Relaxed structures from a DFT study of a Ge dangling bond (backed by three Ge) near the interface of GeO2 on Ge(001)

They can include metastable forms and reference structures, such as a clean host or a free molecule. Learned potentials proposed many of the starting structures, and made any amorphous part.

A reaction's end (Ge124H6O63), relaxed in r2SCAN:
193
Lattice="11.3532 0 0 0 11.3532 0 0.4811 -0.3806 28.5721" pbc="T T T"
O 5.062 4.78 0.11
O 5.79 0.576 0.588
O 3.17 2.818 0.838
O 8.596 8.221 0.8
Ge 3.748 9.403 0.878
H 11.191 5.401 1.017
Ge 2.022 7.489 1.199
Ge 7.207 1.384 1.323
Ge 9.779 9.468 1.322
Ge 2.011 1.621 1.495
Ge 4.287 4.027 1.517
Ge 10.24 4.319 1.521
Ge 7.546 7.056 1.693
H 5.239 8.981 1.687
Ge 0.21 8.383 2.648
Ge 8.643 11.217 2.64
Ge 2.938 5.678 2.681
Ge 3.112 11.128 2.691
Ge 0.226 2.741 2.777
Ge 5.914 2.793 2.851
Ge 8.824 5.541 3.042
Ge 5.95 8.302 3.01
Ge 10.094 1.28 4.104
Ge 1.535 9.89 4.128
Ge 4.496 1.246 4.162
Ge 1.589 4.222 4.188
Ge 4.362 6.939 4.242
Ge 7.298 9.92 4.239
Ge 7.276 4.172 4.32
Ge 10.249 7.046 4.281
Ge 3.047 2.736 5.534
Ge 8.722 2.697 5.617
Ge 2.962 8.451 5.581
Ge 8.734 8.459 5.612
Ge 0.131 11.255 5.59
Ge 0.238 5.591 5.698
Ge 5.82 5.575 5.685
Ge 5.874 11.276 5.679
Ge 1.585 1.342 6.966
Ge 10.126 4.147 7.037
Ge 7.281 7.037 7.014
Ge 4.422 9.827 7.022
Ge 7.307 1.322 7.08
Ge 4.42 4.12 7.062
Ge 1.635 7.017 7.087
Ge 10.111 9.859 7.077
Ge 2.995 -0.081 8.397
Ge 0.199 2.736 8.447
Ge 8.685 5.589 8.412
Ge 8.697 -0.094 8.511
Ge 5.868 2.731 8.472
Ge 3.034 5.573 8.492
Ge 0.179 8.418 8.472
Ge 5.855 8.424 8.453
Ge 4.407 1.311 9.85
Ge 1.617 9.847 9.848
Ge 10.146 1.329 9.895
Ge 1.595 4.149 9.899
Ge 7.284 4.189 9.85
Ge 4.467 6.995 9.896
Ge 10.088 6.988 9.867
Ge 7.252 9.839 9.907
Ge 0.215 -0.119 11.287
Ge 5.785 -0.106 11.291
Ge 3.03 2.726 11.31
Ge 8.72 2.798 11.256
Ge 5.868 5.558 11.307
Ge 11.505 5.572 11.288
Ge 3.038 8.447 11.276
Ge 8.676 8.4 11.306
Ge 7.214 1.404 12.579
Ge 1.598 7.017 12.645
Ge 1.64 1.265 12.73
Ge 4.436 4.16 12.744
Ge 7.25 6.979 12.738
Ge 10.143 9.817 12.689
Ge 10.116 4.168 12.754
Ge 4.397 9.843 12.785
Ge 8.635 -0.029 13.889
Ge 11.58 2.69 14.093
Ge 2.975 5.609 14.089
Ge 0.24 8.392 14.137
Ge 5.864 2.729 14.153
Ge 8.692 5.61 14.172
Ge 5.795 8.374 14.159
Ge 3.003 -0.109 14.288
Ge 7.327 9.867 15.32
Ge 10.071 1.249 15.376
Ge 1.638 4.124 15.498
Ge 7.271 4.175 15.575
Ge 4.281 7.023 15.626
Ge 10.192 6.968 15.579
Ge 4.536 1.27 15.665
Ge 1.564 9.783 15.739
Ge 9.174 8.948 16.583
Ge 10.892 10.771 16.734
Ge 8.955 2.883 16.788
Ge 6.039 -0.225 16.912
Ge 3.344 3.041 16.923
Ge 11.365 5.263 16.904
Ge 5.644 5.461 16.892
O 10.123 4.078 17.331
Ge 2.957 8.4 17.289
O 4.493 4.262 17.542
H 6.921 0.616 17.83
H 0.598 5.63 18.248
O 6.392 6.437 18.185
O 8.401 8.831 18.19
O 8.455 2.152 18.331
O 10.787 0.168 18.358
O 2.524 2.465 18.386
Ge 4.711 9.719 18.393
O 2.102 7.436 18.593
O 3.954 11.079 19.247
O 10.68 7.5 19.335
O 6.716 3.889 19.558
Ge 9.196 8.395 19.681
O 5.51 8.742 19.654
O 1.102 9.75 19.677
Ge 8.226 3.01 19.826
Ge 6.358 7.215 19.755
Ge 0.959 8.011 19.804
Ge 11.065 10.794 19.913
Ge 2.594 2.956 20.06
O 9.608 4.003 20.181
O 3.825 4.166 20.309
O 1.101 3.754 20.448
O 7.96 7.457 20.463
O 9.714 9.842 20.531
Ge 5.491 4.403 20.72
Ge 3.952 0.219 20.909
O 5.633 6.13 20.939
O 11.477 0.734 20.972
O 2.843 1.551 21.064
O 8.02 1.9 21.16
O 5.579 0.683 21.349
Ge 10.943 3.896 21.299
O 1.237 7.607 21.482
O 3.473 10.215 21.888
Ge 6.552 1.906 22.116
O 10.871 5.442 22.058
O 5.864 3.519 22.187
O 10.683 2.76 22.593
O 5.667 8.414 22.598
Ge 11.2 1.096 22.657
Ge 0.408 6.735 22.77
O 9.989 0.016 23.241
Ge 4.386 9.488 23.18
O 3.397 2.774 23.619
O 10.431 7.562 23.609
O 1.241 0.948 23.707
O 7.683 6.426 23.705
O 6.956 1.514 23.751
Ge 6.093 7.175 23.79
O 1.686 6.232 23.859
H 3.901 3.503 24.001
O 4.652 6.135 23.963
O 3.193 8.612 24.107
O 4.982 10.813 24.158
Ge 3.156 6.919 24.545
Ge 6.521 0.087 24.649
Ge 2.073 2.204 24.597
Ge 9.223 6.723 24.596
O 7.887 10.344 24.642
Ge 9.482 -0.267 24.898
O 0.983 3.536 24.864
O 10.008 5.223 25.056
O 6.005 8.214 25.212
O 10.477 9.813 25.534
H 9.448 0.98 25.754
Ge 11.198 4.287 25.941
O 2.759 1.5 26.047
O 8.731 7.627 26.03
O 6.363 0.672 26.294
O 3.038 6.671 26.271
O 1.703 10.147 26.523
Ge 7.092 8.007 26.551
O 10.351 2.976 26.755
O 11.759 7.706 26.822
Ge 11.499 9.424 26.867
Ge 2.619 0.143 27.113
O 0.786 5.085 27.186
O 6.399 6.622 27.349
Ge 1.667 6.604 27.402
O 6.913 9.454 27.523
O 4.176 10.747 27.513
Ge 5.938 10.928 27.571
O 8.177 4.398 27.668
Ge 9.378 3.22 28.208
O 10.796 9.893 28.403
O 8.58 1.669 28.512
Ge 6.977 5.407 28.475
O 1.782 0.627 28.565

A reaction's end (Ge124H6O63), relaxed in r2SCAN:
193
Lattice="11.3532 0 0 0 11.3532 0 0.4811 -0.3806 28.5721" pbc="T T T"
O 1.361 0.912 0.038
O 5.028 4.814 0.126
O 5.78 0.492 0.581
O 3.168 2.825 0.826
O 8.605 8.224 0.794
H 11.155 5.398 0.993
H 2.973 8.353 1.026
Ge 1.812 7.215 1.225
Ge 4.337 9.644 1.229
Ge 7.184 1.343 1.341
Ge 9.761 9.491 1.312
Ge 2.034 1.619 1.512
Ge 4.293 4.016 1.525
Ge 10.198 4.332 1.531
Ge 7.464 7.147 1.703
Ge 0.192 8.418 2.66
Ge 8.627 11.204 2.673
Ge 0.22 2.749 2.766
Ge 2.966 5.628 2.754
Ge 3.179 11.215 2.799
Ge 5.919 2.79 2.859
Ge 5.808 8.492 2.875
Ge 8.773 5.604 3.02
Ge 10.099 1.284 4.101
Ge 1.582 9.884 4.133
Ge 1.575 4.207 4.218
Ge 4.419 6.99 4.219
Ge 7.269 9.884 4.249
Ge 4.517 1.315 4.257
Ge 7.289 4.183 4.315
Ge 10.238 7.056 4.282
Ge 8.731 2.706 5.615
Ge 3.05 2.777 5.595
Ge 2.99 8.442 5.588
Ge 8.739 8.476 5.62
Ge 0.148 11.258 5.579
Ge 5.901 -0.069 5.704
Ge 0.233 5.605 5.7
Ge 5.825 5.588 5.671
Ge 1.591 1.344 6.978
Ge 10.128 4.156 7.041
Ge 7.289 7.041 7.011
Ge 4.431 9.84 7.032
Ge 7.325 1.337 7.096
Ge 4.433 4.162 7.088
Ge 1.641 7.025 7.09
Ge 10.125 9.868 7.077
Ge 3.002 -0.075 8.409
Ge 8.688 5.598 8.416
Ge 8.717 -0.081 8.517
Ge 0.203 2.744 8.45
Ge 5.877 2.748 8.479
Ge 3.041 5.598 8.51
Ge 0.189 8.43 8.475
Ge 5.866 8.432 8.454
Ge 4.418 1.323 9.852
Ge 10.157 1.34 9.906
Ge 1.603 4.157 9.901
Ge 7.292 4.2 9.86
Ge 4.476 7.015 9.908
Ge 10.097 6.997 9.866
Ge 7.265 9.848 9.904
Ge 1.624 9.854 9.857
Ge 0.225 -0.11 11.295
Ge 5.796 -0.096 11.289
Ge 3.039 2.735 11.312
Ge 8.728 2.808 11.263
Ge 5.875 5.571 11.314
Ge 11.513 5.581 11.288
Ge 8.685 8.409 11.306
Ge 3.048 8.461 11.287
Ge 7.222 1.412 12.581
Ge 1.606 7.024 12.647
Ge 1.651 1.274 12.733
Ge 4.443 4.168 12.746
Ge 7.26 6.992 12.741
Ge 10.149 9.824 12.692
Ge 10.125 4.179 12.758
Ge 4.408 9.857 12.789
Ge 8.641 -0.022 13.891
Ge 0.236 2.7 14.093
Ge 2.982 5.615 14.092
Ge 0.246 8.398 14.138
Ge 5.87 2.736 14.153
Ge 8.701 5.622 14.174
Ge 5.805 8.386 14.162
Ge 3.014 -0.099 14.291
Ge 7.333 9.879 15.327
Ge 10.081 1.256 15.372
Ge 1.645 4.131 15.502
Ge 7.276 4.184 15.571
Ge 4.29 7.031 15.623
Ge 10.201 6.976 15.583
Ge 4.545 1.278 15.667
Ge 1.572 9.788 15.737
Ge 9.182 8.958 16.583
Ge 10.903 10.779 16.732
Ge 8.958 2.889 16.777
Ge 6.038 -0.221 16.921
Ge 3.354 3.047 16.922
Ge 11.37 5.267 16.908
Ge 5.652 5.47 16.892
O 10.122 4.085 17.325
Ge 2.96 8.399 17.285
O 4.499 4.272 17.54
H 6.917 0.617 17.845
O 6.397 6.443 18.189
O 8.408 8.841 18.19
O 8.453 2.154 18.317
H 0.6 5.614 18.257
O 10.809 0.173 18.357
O 2.545 2.46 18.388
Ge 4.704 9.723 18.397
O 2.104 7.415 18.573
O 10.677 7.486 19.328
O 3.941 11.076 19.258
O 6.72 3.894 19.548
O 1.115 9.724 19.648
Ge 9.203 8.397 19.678
O 5.508 8.746 19.655
Ge 8.228 3.01 19.812
Ge 6.362 7.223 19.758
Ge 0.961 7.988 19.786
Ge 11.092 10.782 19.902
Ge 2.609 2.964 20.057
O 9.614 3.995 20.171
O 3.826 4.191 20.299
O 1.107 3.748 20.437
O 7.963 7.47 20.465
O 9.737 9.84 20.526
Ge 5.495 4.407 20.712
Ge 3.955 0.221 20.919
O 5.648 6.133 20.946
O 11.544 0.703 20.967
O 2.88 1.579 21.082
O 8.02 1.895 21.14
Ge 10.947 3.873 21.289
O 5.591 0.659 21.354
O 1.236 7.582 21.466
O 3.458 10.231 21.909
Ge 6.556 1.902 22.101
O 10.872 5.41 22.065
O 5.858 3.509 22.171
Ge 11.239 1.069 22.646
O 10.685 2.72 22.567
O 5.64 8.414 22.58
Ge 0.401 6.719 22.755
O 10.039 -0.029 23.218
Ge 4.38 9.496 23.191
O 10.416 7.54 23.587
O 1.277 0.934 23.7
O 6.968 1.524 23.737
O 3.401 2.785 23.674
O 7.662 6.41 23.66
Ge 6.075 7.165 23.757
O 4.633 6.128 23.95
O 1.67 6.235 23.861
H 3.909 3.498 24.082
O 3.191 8.615 24.123
O 4.994 10.819 24.162
Ge 3.146 6.918 24.538
Ge 6.543 0.091 24.629
Ge 2.066 2.193 24.624
Ge 9.199 6.694 24.557
O 7.897 10.335 24.583
O 0.928 3.497 24.846
Ge 9.495 -0.294 24.866
O 9.961 5.181 25.016
O 6.001 8.201 25.182
O 10.448 9.772 25.537
H 9.463 0.96 25.712
Ge 11.136 4.244 25.913
O 8.719 7.588 25.997
O 2.703 1.523 26.107
O 6.433 0.67 26.283
O 3.014 6.641 26.266
Ge 7.086 7.981 26.519
O 1.674 10.169 26.482
O 10.293 2.951 26.756
O 11.745 7.709 26.852
Ge 11.492 9.432 26.867
Ge 2.64 0.11 27.117
O 0.723 5.058 27.149
O 6.384 6.605 27.318
Ge 1.622 6.557 27.358
O 4.208 10.715 27.383
O 6.946 9.444 27.471
Ge 5.945 10.903 27.517
O 8.142 4.39 27.696
Ge 9.338 3.206 28.221
O 10.79 9.915 28.399
O 8.539 1.653 28.531
Ge 6.956 5.43 28.49

A reaction's end (Ge124H6O63), relaxed in r2SCAN:
193
Lattice="11.3532 0 0 0 11.3532 0 0.4811 -0.3806 28.5721" pbc="T T T"
O 5.008 4.828 0.113
H 4.357 9.279 0.064
O 5.788 0.569 0.586
O 3.162 2.825 0.825
O 8.577 8.228 0.791
H 11.147 5.424 1.022
Ge 7.212 1.367 1.314
Ge 2.032 7.436 1.285
Ge 9.761 9.472 1.313
Ge 1.97 1.649 1.444
Ge 4.282 4.027 1.517
Ge 10.183 4.356 1.534
Ge 3.865 9.166 1.489
Ge 7.452 7.11 1.663
Ge 2.944 5.633 2.749
Ge 0.196 8.396 2.657
Ge 3.055 11.177 2.708
Ge 8.603 11.188 2.652
Ge 0.181 2.748 2.761
Ge 5.917 2.787 2.833
Ge 5.736 8.353 2.863
Ge 8.744 5.594 3.029
Ge 10.071 1.26 4.092
Ge 4.491 1.254 4.161
Ge 1.554 4.196 4.197
Ge 1.525 9.877 4.151
Ge 7.189 9.858 4.175
Ge 7.262 4.166 4.32
Ge 4.397 6.904 4.281
Ge 10.219 7.044 4.269
Ge 3.024 2.723 5.537
Ge 8.71 2.687 5.605
Ge 2.962 8.42 5.584
Ge 8.68 8.456 5.573
Ge 0.114 11.252 5.593
Ge 5.815 5.542 5.716
Ge 0.203 5.581 5.689
Ge 5.855 11.253 5.664
Ge 1.572 1.331 6.971
Ge 10.105 4.135 7.035
Ge 7.273 7.024 7.015
Ge 4.403 9.819 7.021
Ge 10.07 9.844 7.05
Ge 7.288 1.307 7.064
Ge 4.398 4.099 7.072
Ge 1.609 7.002 7.08
Ge 2.979 -0.094 8.4
Ge 0.184 2.73 8.444
Ge 8.672 5.579 8.414
Ge 5.843 8.416 8.446
Ge 8.681 -0.102 8.499
Ge 5.85 2.709 8.47
Ge 3.012 5.562 8.488
Ge 0.147 8.409 8.454
Ge 7.266 4.176 9.845
Ge 1.591 9.834 9.837
Ge 4.394 1.296 9.853
Ge 10.129 1.319 9.888
Ge 1.579 4.138 9.899
Ge 4.452 6.986 9.887
Ge 10.075 6.977 9.866
Ge 7.241 9.829 9.9
Ge 0.2 -0.127 11.28
Ge 5.776 -0.117 11.289
Ge 3.019 2.717 11.309
Ge 8.705 2.788 11.251
Ge 5.852 5.549 11.301
Ge 11.494 5.565 11.286
Ge 3.02 8.436 11.264
Ge 8.664 8.392 11.303
Ge 7.202 1.395 12.578
Ge 1.588 7.008 12.642
Ge 1.627 1.255 12.724
Ge 4.425 4.153 12.741
Ge 10.103 4.16 12.749
Ge 7.238 6.97 12.732
Ge 10.131 9.809 12.685
Ge 4.384 9.833 12.775
Ge 8.627 -0.035 13.887
Ge 11.57 2.683 14.088
Ge 2.966 5.603 14.088
Ge 11.585 8.385 14.131
Ge 5.853 2.723 14.151
Ge 8.681 5.602 14.167
Ge 5.784 8.367 14.154
Ge 2.993 -0.118 14.281
Ge 7.32 9.859 15.315
Ge 10.064 1.243 15.373
Ge 1.63 4.116 15.494
Ge 7.263 4.167 15.573
Ge 4.273 7.017 15.624
Ge 10.184 6.962 15.571
Ge 4.525 1.264 15.66
Ge 1.558 9.773 15.734
Ge 9.169 8.942 16.578
Ge 10.89 10.764 16.73
Ge 8.95 2.878 16.786
Ge 3.337 3.035 16.923
Ge 11.359 5.261 16.897
Ge 5.64 5.458 16.89
Ge 6.034 11.125 16.902
O 10.11 4.083 17.324
Ge 2.955 8.398 17.29
O 4.492 4.253 17.534
H 6.92 0.618 17.814
H 0.593 5.629 18.239
O 6.383 6.44 18.181
O 8.406 8.826 18.189
O 8.465 2.152 18.335
O 10.799 0.159 18.354
O 2.517 2.47 18.391
Ge 4.711 9.721 18.39
O 2.103 7.431 18.592
O 3.963 11.085 19.243
O 10.686 7.495 19.345
O 6.744 3.904 19.558
O 5.515 8.746 19.649
Ge 9.202 8.395 19.682
O 1.112 9.743 19.686
Ge 8.251 3.019 19.827
Ge 6.361 7.218 19.753
Ge 0.967 8.005 19.809
Ge 11.076 10.792 19.913
Ge 2.61 2.959 20.065
O 9.636 4.01 20.182
O 3.85 4.162 20.297
O 1.126 3.767 20.472
O 7.964 7.457 20.459
O 9.72 9.845 20.528
Ge 5.511 4.406 20.719
Ge 3.975 0.226 20.906
O 5.64 6.134 20.939
O 11.495 0.736 20.964
O 2.861 1.554 21.067
O 8.046 1.91 21.16
O 5.603 0.7 21.332
Ge 10.961 3.898 21.313
O 1.256 7.59 21.484
O 3.507 10.22 21.885
Ge 6.576 1.914 22.114
O 10.89 5.433 22.096
O 5.888 3.526 22.187
O 10.693 2.751 22.595
O 5.695 8.414 22.583
Ge 11.232 1.095 22.653
Ge 0.432 6.736 22.786
O 10.047 -0.01 23.244
Ge 4.426 9.498 23.175
O 3.402 2.829 23.599
O 10.456 7.571 23.617
O 1.281 0.971 23.694
O 6.988 1.525 23.747
O 7.714 6.429 23.712
Ge 6.124 7.182 23.783
O 1.711 6.254 23.886
H 3.922 3.539 23.994
O 4.68 6.146 23.968
O 3.228 8.63 24.104
O 5.024 10.83 24.141
Ge 2.102 2.229 24.591
Ge 9.25 6.735 24.611
Ge 3.191 6.941 24.55
O 7.924 10.352 24.631
Ge 6.561 0.098 24.65
Ge 9.524 -0.278 24.898
O 0.998 3.546 24.884
O 10.053 5.255 25.104
O 6.035 8.242 25.189
O 10.482 9.785 25.557
H 9.504 0.977 25.746
O 2.811 1.514 26.021
Ge 11.245 4.314 25.98
O 8.747 7.636 26.041
O 6.413 0.677 26.296
O 3.091 6.714 26.284
Ge 7.102 8.019 26.541
O 1.705 10.184 26.48
O 10.384 3.011 26.79
O 0.453 7.728 26.906
Ge 11.527 9.447 26.888
Ge 2.658 0.15 27.083
O 0.865 5.106 27.211
O 6.398 6.61 27.29
Ge 1.738 6.633 27.425
O 6.919 9.461 27.515
O 4.197 10.766 27.476
Ge 5.937 10.936 27.561
O 8.123 4.355 27.653
Ge 9.36 3.227 28.211
Ge 6.953 5.411 28.445
O 10.809 9.919 28.418
O 1.777 0.653 28.509
O 8.606 1.653 28.516

A reaction's end (Ge124H6O63), relaxed in r2SCAN:
193
Lattice="11.3532 0 0 0 11.3532 0 0.4811 -0.3806 28.5721" pbc="T T T"
O 1.334 0.92 0.031
O 5.011 4.845 0.124
O 5.78 0.589 0.582
O 3.16 2.84 0.805
O 8.587 8.213 0.809
Ge 4.116 8.987 0.856
H 11.138 5.455 1.009
Ge 2.08 7.444 1.209
Ge 7.211 1.372 1.315
Ge 9.765 9.472 1.3
Ge 1.946 1.722 1.474
Ge 4.27 4.045 1.52
Ge 10.166 4.395 1.518
H 3.647 10.496 1.631
Ge 7.454 7.126 1.717
Ge 0.235 8.394 2.603
Ge 8.611 11.191 2.646
Ge 2.923 5.651 2.731
Ge 0.152 2.804 2.765
Ge 5.934 2.822 2.824
Ge 5.694 8.417 2.785
Ge 2.996 0.013 2.89
Ge 8.762 5.613 3.048
Ge 10.078 1.269 4.082
Ge 1.537 9.837 4.147
Ge 7.187 9.855 4.15
Ge 4.559 1.341 4.237
Ge 1.561 4.218 4.204
Ge 4.413 6.931 4.226
Ge 7.281 4.181 4.327
Ge 10.252 7.071 4.263
Ge 8.723 2.693 5.609
Ge 3.028 2.767 5.573
Ge 2.996 8.414 5.581
Ge 8.691 8.473 5.559
Ge 0.133 11.263 5.577
Ge 0.218 5.604 5.696
Ge 5.818 5.57 5.692
Ge 5.895 11.256 5.676
Ge 1.582 1.338 6.974
Ge 10.116 4.151 7.034
Ge 7.283 7.037 7.003
Ge 4.416 9.833 7.02
Ge 10.082 9.857 7.041
Ge 7.312 1.318 7.076
Ge 4.419 4.14 7.085
Ge 1.628 7.018 7.085
Ge 2.99 -0.086 8.402
Ge 0.193 2.742 8.444
Ge 8.678 5.592 8.41
Ge 5.857 8.428 8.442
Ge 8.703 -0.09 8.507
Ge 5.862 2.724 8.469
Ge 3.026 5.585 8.504
Ge 0.16 8.424 8.451
Ge 7.277 4.189 9.846
Ge 1.601 9.844 9.841
Ge 4.406 1.308 9.851
Ge 10.144 1.332 9.895
Ge 1.591 4.15 9.9
Ge 4.468 7.007 9.896
Ge 10.086 6.989 9.861
Ge 7.254 9.839 9.9
Ge 0.212 -0.116 11.286
Ge 5.786 -0.107 11.288
Ge 3.029 2.726 11.309
Ge 8.716 2.801 11.254
Ge 5.864 5.561 11.305
Ge 11.503 5.575 11.286
Ge 8.675 8.4 11.302
Ge 3.031 8.451 11.272
Ge 7.212 1.405 12.578
Ge 1.597 7.017 12.644
Ge 1.639 1.265 12.729
Ge 4.434 4.162 12.742
Ge 7.25 6.981 12.735
Ge 10.14 9.818 12.687
Ge 10.114 4.171 12.752
Ge 4.394 9.845 12.781
Ge 8.634 -0.028 13.889
Ge 11.579 2.692 14.09
Ge 2.974 5.609 14.09
Ge 0.239 8.393 14.134
Ge 5.861 2.73 14.15
Ge 8.691 5.613 14.171
Ge 5.793 8.376 14.155
Ge 3.003 -0.108 14.287
Ge 7.326 9.868 15.319
Ge 10.072 1.25 15.374
Ge 1.637 4.124 15.498
Ge 7.269 4.176 15.572
Ge 4.281 7.024 15.624
Ge 10.193 6.97 15.577
Ge 4.535 1.271 15.663
Ge 1.565 9.782 15.738
Ge 9.175 8.951 16.582
Ge 10.896 10.773 16.735
Ge 8.953 2.883 16.782
Ge 6.036 -0.226 16.911
Ge 3.346 3.04 16.923
Ge 11.364 5.264 16.903
Ge 5.646 5.463 16.891
O 10.114 4.086 17.323
Ge 2.958 8.399 17.289
O 4.496 4.261 17.537
H 6.921 0.617 17.826
H 0.597 5.621 18.248
O 6.39 6.44 18.184
O 8.407 8.833 18.191
O 8.459 2.152 18.326
O 10.801 0.166 18.36
O 2.533 2.462 18.39
Ge 4.711 9.72 18.396
O 2.104 7.423 18.583
O 10.683 7.491 19.333
O 3.956 11.079 19.252
O 6.739 3.9 19.559
Ge 9.203 8.394 19.68
O 5.513 8.742 19.655
O 1.113 9.734 19.666
Ge 8.245 3.012 19.823
Ge 6.363 7.217 19.757
Ge 0.964 7.997 19.798
Ge 11.083 10.786 19.913
Ge 2.614 2.957 20.062
O 9.634 3.995 20.175
O 3.845 4.168 20.301
O 1.123 3.756 20.457
O 7.966 7.458 20.461
O 9.729 9.838 20.53
Ge 5.509 4.403 20.722
Ge 3.97 0.22 20.915
O 5.644 6.131 20.943
O 11.517 0.715 20.976
O 2.872 1.561 21.076
O 8.039 1.9 21.153
O 5.602 0.678 21.342
Ge 10.961 3.885 21.304
O 1.246 7.591 21.476
O 3.493 10.219 21.896
Ge 6.573 1.902 22.112
O 10.884 5.425 22.075
O 5.878 3.513 22.185
O 10.7 2.739 22.588
O 5.687 8.416 22.599
Ge 11.231 1.081 22.66
Ge 0.422 6.726 22.772
O 10.021 -0.003 23.24
Ge 4.41 9.493 23.186
O 10.445 7.556 23.607
O 1.269 0.936 23.713
O 6.988 1.514 23.744
O 3.426 2.751 23.669
O 7.701 6.423 23.706
Ge 6.112 7.176 23.791
O 1.703 6.236 23.864
O 4.671 6.138 23.966
H 3.929 3.476 24.059
O 3.216 8.617 24.111
O 5.012 10.82 24.157
Ge 3.175 6.924 24.546
Ge 2.084 2.188 24.627
Ge 9.239 6.718 24.598
O 7.911 10.339 24.635
Ge 6.552 0.092 24.651
Ge 9.515 -0.294 24.895
O 0.98 3.517 24.863
O 10.031 5.225 25.066
O 6.027 8.216 25.213
O 10.495 9.767 25.519
H 9.498 0.947 25.762
Ge 11.217 4.284 25.949
O 8.743 7.605 26.041
O 2.723 1.504 26.105
O 6.404 0.684 26.293
O 3.061 6.675 26.273
O 1.703 10.141 26.512
Ge 7.112 8.021 26.555
O 10.348 2.99 26.769
O 11.777 7.69 26.877
Ge 11.509 9.409 26.869
Ge 2.649 0.103 27.127
O 0.826 5.067 27.187
Ge 1.702 6.588 27.416
O 6.388 6.673 27.395
O 6.959 9.483 27.508
O 4.209 10.72 27.453
O 8.113 4.378 27.643
Ge 5.946 10.937 27.56
Ge 9.345 3.24 28.198
O 10.766 9.901 28.38
O 8.592 1.67 28.517
Ge 6.968 5.42 28.492
